Relaxed structures: Be5STe4

In Be5STe4, a fraction x of the Be atoms was replaced by Cd. Every composition used one cell of 10 atoms with 5 of these sites, and the atoms and the lattice relaxed.

Be5STe4 (Imm2), relaxed in HSE06 (our DFT code):
{"group": "Imm2", "cell": {"a": 3.88, "b": 19.408, "c": 5.458}, "sites": [["Be", "2a", 0, 0, 0.9957], ["Be", "4d", 0, 0.2001, 0.0492], ["Be", "4d", 0, 0.4123, 0.0551], ["S", "2b", 0, 0.5, 0.2863], ["Te", "4d", 0, 0.0951, 0.2885], ["Te", "4d", 0, 0.3043, 0.2911]]}

Be5STe4 (Imm2), relaxed in HSE12s (our DFT code):
{"group": "Imm2", "cell": {"a": 3.88, "b": 19.403, "c": 5.456}, "sites": [["Be", "2a", 0, 0, 0.9955], ["Be", "4d", 0, 0.2001, 0.0492], ["Be", "4d", 0, 0.4123, 0.0552], ["S", "2b", 0, 0.5, 0.2861], ["Te", "4d", 0, 0.0951, 0.2885], ["Te", "4d", 0, 0.3043, 0.2912]]}

Be3Cd2STe4 (Cm), relaxed in PBEsol (our DFT code):
{"group": "Cm", "cell": {"a": 21.341, "b": 4.038, "c": 5.848, "beta": 104.75}, "sites": [["Be", "2a", 0.2009, 0, 0.1598], ["Be", "2a", 0.4134, 0, 0.3486], ["Be", "2a", 0.4957, 0.5, 0.9886], ["Cd", "2a", 0.0818, 0.5, 0.529], ["Cd", "2a", 0.3058, 0.5, 0.7493], ["S", "2a", 0.486, 0, 0.1636], ["Te", "2a", 0.0967, 0, 0.8641], ["Te", "2a", 0.1958, 0.5, 0.3821], ["Te", "2a", 0.3055, 0, 0.0684], ["Te", "2a", 0.4183, 0.5, 0.5966]]}

Be3Cd2STe4 (Cm), relaxed in r2SCAN (our DFT code):
{"group": "Cm", "cell": {"a": 21.547, "b": 4.084, "c": 5.909, "beta": 104.68}, "sites": [["Be", "2a", 0.2009, 0, 0.162], ["Be", "2a", 0.4134, 0, 0.3469], ["Be", "2a", 0.4958, 0.5, 0.9851], ["Cd", "2a", 0.0821, 0.5, 0.5303], ["Cd", "2a", 0.3057, 0.5, 0.7503], ["S", "2a", 0.4861, 0, 0.1648], ["Te", "2a", 0.0969, 0, 0.8641], ["Te", "2a", 0.196, 0.5, 0.3833], ["Te", "2a", 0.3052, 0, 0.0672], ["Te", "2a", 0.4179, 0.5, 0.596]]}

Be2Cd3STe4 (Imm2), relaxed in PBEsol (our DFT code):
{"group": "Imm2", "cell": {"a": 4.201, "b": 20.975, "c": 6.046}, "sites": [["Be", "4d", 0, 0.4174, 0.0489], ["Cd", "2a", 0, 0, 0.9945], ["Cd", "4d", 0, 0.2014, 0.0596], ["S", "2b", 0, 0.5, 0.2434], ["Te", "4d", 0, 0.0935, 0.3294], ["Te", "4d", 0, 0.3185, 0.2682]]}

Be2Cd3STe4 (Imm2), relaxed in HSE12s (our DFT code):
{"group": "Imm2", "cell": {"a": 4.237, "b": 21.132, "c": 6.111}, "sites": [["Be", "4d", 0, 0.4175, 0.95], ["Cd", "2a", 0, 0, 0.0047], ["Cd", "4d", 0, 0.2008, 0.9413], ["S", "2b", 0, 0.5, 0.7581], ["Te", "4d", 0, 0.0934, 0.6697], ["Te", "4d", 0, 0.3184, 0.7325]]}

BeCd4STe4 (Imm2), unstable to distortion according to a learned potential, relaxed in HSE06 (our DFT code):
{"group": "Imm2", "cell": {"a": 4.354, "b": 22.522, "c": 6.164}, "sites": [["Be", "2a", 0, 0, 0.0209], ["Cd", "4d", 0, 0.1955, 0.0494], ["Cd", "4d", 0, 0.4174, 0.0588], ["S", "2b", 0, 0.5, 0.347], ["Te", "4d", 0, 0.0848, 0.266], ["Te", "4d", 0, 0.3052, 0.2668]]}

BeCd4STe4 (Imm2), unstable to distortion according to a learned potential, relaxed in PBEsol (our DFT code):
{"group": "Imm2", "cell": {"a": 4.303, "b": 22.282, "c": 6.104}, "sites": [["Be", "2a", 0, 0, 0.0157], ["Cd", "4d", 0, 0.1957, 0.0514], ["Cd", "4d", 0, 0.4179, 0.0586], ["S", "2b", 0, 0.5, 0.3491], ["Te", "4d", 0, 0.0848, 0.266], ["Te", "4d", 0, 0.3055, 0.2667]]}

BeCd4STe4 (Imm2), unstable to distortion according to a learned potential, relaxed in r2SCAN (our DFT code):
{"group": "Imm2", "cell": {"a": 4.354, "b": 22.555, "c": 6.154}, "sites": [["Be", "2a", 0, 0, 0.9797], ["Cd", "4d", 0, 0.1957, 0.95], ["Cd", "4d", 0, 0.4177, 0.9411], ["S", "2b", 0, 0.5, 0.6527], ["Te", "4d", 0, 0.0851, 0.7339], ["Te", "4d", 0, 0.3053, 0.7339]]}

BeCd4STe4 (Imm2), unstable to distortion according to a learned potential, relaxed in N12 (VASP):
{"group": "Imm2", "cell": {"a": 4.334, "b": 22.331, "c": 6.119}, "sites": [["Be", "2a", 0, 0, 0.0182], ["Cd", "4d", 0, 0.1954, 0.0491], ["Cd", "4d", 0, 0.4176, 0.0583], ["S", "2b", 0, 0.5, 0.3485], ["Te", "4d", 0, 0.0846, 0.2666], ["Te", "4d", 0, 0.3052, 0.2676]]}

Cd5STe4 (Imm2), relaxed in N12 (VASP):
{"group": "Imm2", "cell": {"a": 4.512, "b": 22.614, "c": 6.358}, "sites": [["Cd", "2a", 0, 0, 0.9989], ["Cd", "4d", 0, 0.2007, 0.9493], ["Cd", "4d", 0, 0.4102, 0.9499], ["S", "2b", 0, 0.5, 0.7081], ["Te", "4d", 0, 0.0954, 0.7126], ["Te", "4d", 0, 0.3045, 0.7099]]}

Cd5STe4 (Imm2), relaxed in HSE12s (our DFT code):
{"group": "Imm2", "cell": {"a": 4.54, "b": 22.77, "c": 6.401}, "sites": [["Cd", "2a", 0, 0, 0], ["Cd", "4d", 0, 0.2007, 0.0514], ["Cd", "4d", 0, 0.41, 0.0502], ["S", "2b", 0, 0.5, 0.2914], ["Te", "4d", 0, 0.0953, 0.2872], ["Te", "4d", 0, 0.3045, 0.2904]]}
